Relaxed crystal structures

LiBiF6 (R-3), relaxed in HSE06+D3:
{"group": "R-3", "cell": {"a": 5.123, "c": 13.932}, "sites": [["Bi", "3a", 0, 0, 0], ["Li", "3b", 0, 0, 0.5], ["F", "18f", 0.2986, 0.3314, 0.0825]]}

BiGaF8 (C2/m), relaxed in HSE06+D3:
{"group": "C2/m", "cell": {"a": 9.657, "b": 5.82, "c": 4.93, "beta": 93.14}, "sites": [["Bi", "2a", 0, 0, 0], ["Ga", "2d", 0, 0.5, 0.5], ["F", "4i", 0.1683, 0, 0.8071], ["F", "4i", 0.3488, 0, 0.294], ["F", "8j", 0.0763, 0.2459, 0.2617]]}

LiBiF6 (R-3), relaxed in HSE06+D3:
{"group": "R-3", "cell": {"a": 4.992, "c": 27.847}, "sites": [["Bi", "6c", 0, 0, 0.0866], ["Li", "6c", 0, 0, 0.3333], ["F", "18f", 0.3184, -0.0002, 0.0396], ["F", "18f", 0.663, 1.0011, 0.1214]]}

LiBiF6 (P-3), relaxed in HSE06+D3:
{"group": "P-3", "cell": {"a": 5.12, "c": 18.369}, "sites": [["Li", "2d", "1/3", "2/3", 0.0002], ["Bi", "2c", 0, 0, 0.1292], ["Li", "2d", "1/3", "2/3", 0.2874], ["Bi", "2d", "2/3", "1/3", 0.3804], ["F", "6g", 0.3161, 0.0041, 0.0589], ["F", "6g", 0.3267, 0.3409, 0.1799], ["F", "6g", 0.3673, 0.0267, 0.3083], ["F", "6g", 1.0015, 0.6634, 0.4322]]}

LiBiF6 (P-1), relaxed in HSE06+D3:
{"group": "P-1", "cell": {"a": 5.023, "b": 8.695, "c": 14.355, "alpha": 101.7, "beta": 89.82, "gamma": 89.71}, "sites": [["Bi", "1a", 0, 0, 0], ["Bi", "1e", 0.5, 0.5, 0], ["Bi", "2i", -0.0012, 0.1157, 0.3447], ["Bi", "2i", 0.504, 0.6125, 0.3394], ["Li", "2i", 0.0083, 0.3761, 0.1833], ["Li", "2i", 0.4946, 0.9185, 0.1843], ["Li", "2i", -0.0019, 0.7288, 0.1843], ["F", "2i", 0.3261, 0.014, 0.0785], ["F", "2i", 0.8612, 0.1958, 0.081], ["F", "2i", 0.8298, 0.8698, 0.085], ["F", "2i", 0.8238, 0.5306, 0.0829], ["F", "2i", 0.3283, 0.6891, 0.0817], ["F", "2i", 0.3331, 0.3657, 0.0787], ["F", "2i", 0.6932, 0.0804, 0.2517], ["F", "2i", 0.1531, 0.2357, 0.2509], ["F", "2i", 0.1578, 0.9228, 0.2468], ["F", "2i", 0.1886, 0.5794, 0.2435], ["F", "2i", 0.6521, 0.744, 0.2441], ["F", "2i", 0.6722, 0.4349, 0.2458], ["F", "2i", 0.3367, 0.1326, 0.4118], ["F", "2i", 0.8307, 0.3061, 0.416], ["F", "2i", 0.8382, 0.9657, 0.4117], ["F", "2i", 0.8378, 0.6421, 0.4089], ["F", "2i", 0.329, 0.8033, 0.4057], ["F", "2i", 0.3333, 0.4685, 0.4079]]}

BiGaF8 (P-1), relaxed in HSE06+D3:
{"group": "P-1", "cell": {"a": 5.098, "b": 5.152, "c": 11.205, "alpha": 76.21, "beta": 90.29, "gamma": 91.05}, "sites": [["Ga", "1a", 0, 0, 0], ["Ga", "1e", 0.5, 0.5, 0], ["Bi", "2i", 0.248, 0.0979, 0.3166], ["F", "2i", 0.1992, 0.3194, 0.9604], ["F", "2i", 0.6972, 0.1892, 0.0191], ["F", "2i", 0.0813, 0.957, 0.1689], ["F", "2i", 0.408, 0.3973, 0.169], ["F", "2i", 0.9509, 0.337, 0.2904], ["F", "2i", 0.5432, 0.887, 0.2869], ["F", "2i", 0.4343, 0.2702, 0.43], ["F", "2i", 0.0655, 0.8044, 0.4295]]}

BiCuF8 (P-1), relaxed in HSE06+D3:
{"group": "P-1", "cell": {"a": 5.031, "b": 5.076, "c": 11.178, "alpha": 76.15, "beta": 90.22, "gamma": 90.69}, "sites": [["Cu", "1a", 0, 0, 0], ["Cu", "1e", 0.5, 0.5, 0], ["Bi", "2i", 0.2487, 0.0991, 0.3145], ["F", "2i", 0.1926, 0.3262, 0.9608], ["F", "2i", 0.6909, 0.1792, 0.0256], ["F", "2i", 0.0871, 0.9478, 0.1674], ["F", "2i", 0.4049, 0.4101, 0.1674], ["F", "2i", 0.9431, 0.3376, 0.2882], ["F", "2i", 0.5523, 0.8879, 0.2864], ["F", "2i", 0.4318, 0.276, 0.4285], ["F", "2i", 0.0678, 0.8003, 0.4283]]}

BiCuF8 (C2/m), relaxed in HSE06+D3:
{"group": "C2/m", "cell": {"a": 9.773, "b": 5.745, "c": 4.889, "beta": 93.19}, "sites": [["Bi", "2a", 0, 0, 0], ["Cu", "2d", 0, 0.5, 0.5], ["F", "4i", 0.1685, 0, 0.8119], ["F", "4i", 0.3539, 0, 0.2904], ["F", "8j", 0.0767, 0.2471, 0.2648]]}

BiCuF8 (P-1), no spin, relaxed in HSE06+D3:
{"group": "P-1", "cell": {"a": 5.93, "b": 4.947, "c": 5.608, "alpha": 88.45, "beta": 120.11, "gamma": 96.76}, "sites": [["Bi", "1a", 0, 0, 0], ["Cu", "1e", 0.5, 0.5, 0], ["F", "2i", 0.1707, 0.8084, 0.3399], ["F", "2i", 0.3485, 0.2842, 0.7165], ["F", "2i", 0.3407, 0.2839, 0.1566], ["F", "2i", 0.8629, 0.242, 0.1595]]}

BiHgF8 (P-1), relaxed in HSE06+D3:
{"group": "P-1", "cell": {"a": 5.751, "b": 5.589, "c": 11.67, "alpha": 58.98, "beta": 93.66, "gamma": 92.29}, "sites": [["Hg", "1a", 0, 0, 0], ["Hg", "1e", 0.5, 0.5, 0], ["Bi", "2i", 0.3779, 0.0095, 0.35], ["F", "2i", 0.0586, 0.39, 0.9122], ["F", "2i", 0.7175, 0.0533, 0.0594], ["F", "2i", 0.2726, 1.0645, 0.1634], ["F", "2i", 0.4815, 0.429, 0.191], ["F", "2i", 1.1062, 0.1952, 0.357], ["F", "2i", 0.682, 0.8965, 0.3318], ["F", "2i", 0.5723, 0.228, 0.4322], ["F", "2i", 0.2182, 0.6535, 0.404]]}

BiHgF8 (P-1), relaxed in HSE06+D3:
{"group": "P-1", "cell": {"a": 5.284, "b": 7.53, "c": 9.183, "alpha": 75.46, "beta": 71.93, "gamma": 80.09}, "sites": [["Bi", "2i", 0.121, 0.6893, 0.6521], ["Hg", "1a", 0, 0, 0], ["Hg", "1e", 0.5, 0.5, 0], ["F", "2i", 0.0375, 0.4475, 0.6481], ["F", "2i", 0.1412, 0.3612, 0.1201], ["F", "2i", 0.1691, 0.9067, 0.7233], ["F", "2i", 0.184, 0.172, 0.4183], ["F", "2i", 0.2132, 0.777, 0.0562], ["F", "2i", 0.3125, 0.1229, 0.9076], ["F", "2i", 0.3901, 0.7295, 0.4495], ["F", "2i", 0.3992, 0.5546, 0.7648]]}

BiCuF8 (P21/c), relaxed in HSE06+D3:
{"group": "P2_1/c", "cell": {"a": 5.06, "b": 5.026, "c": 21.638, "beta": 91.13}, "sites": [["Cu", "4e", 0.751, 0.0032, 0.25], ["Bi", "4e", 0.0043, 0.2512, 0.0932], ["F", "4e", 0.0589, 0.1941, 0.2674], ["F", "4e", 0.4427, 0.8108, 0.2328], ["F", "4e", 0.769, 0.102, 0.1663], ["F", "4e", 0.2522, 0.4041, 0.1663], ["F", "4e", 0.2245, 0.9394, 0.1079], ["F", "4e", 0.7831, 0.5621, 0.106], ["F", "4e", 0.2418, 0.4255, 0.0361], ["F", "4e", 0.7621, 0.0742, 0.0354]]}

BiCuF8 (P-1), relaxed in HSE06+D3:
{"group": "P-1", "cell": {"a": 5.144, "b": 7.699, "c": 8.777, "alpha": 76.84, "beta": 76.42, "gamma": 62.17}, "sites": [["Cu", "1a", 0, 0, 0], ["Cu", "1e", 0.5, 0.5, 0], ["Bi", "2i", 0.5171, 0.8102, 0.3163], ["F", "2i", 0.7378, 0.8828, 0.0928], ["F", "2i", 0.1431, 0.9472, 0.1935], ["F", "2i", 0.7019, 0.2371, 0.0666], ["F", "2i", 0.4115, 0.0797, 0.345], ["F", "2i", 0.5785, 0.5789, 0.2282], ["F", "2i", 0.8959, 0.6818, 0.3947], ["F", "2i", 0.2714, 0.7618, 0.511], ["F", "2i", 0.8138, 0.5104, 0.8885]]}
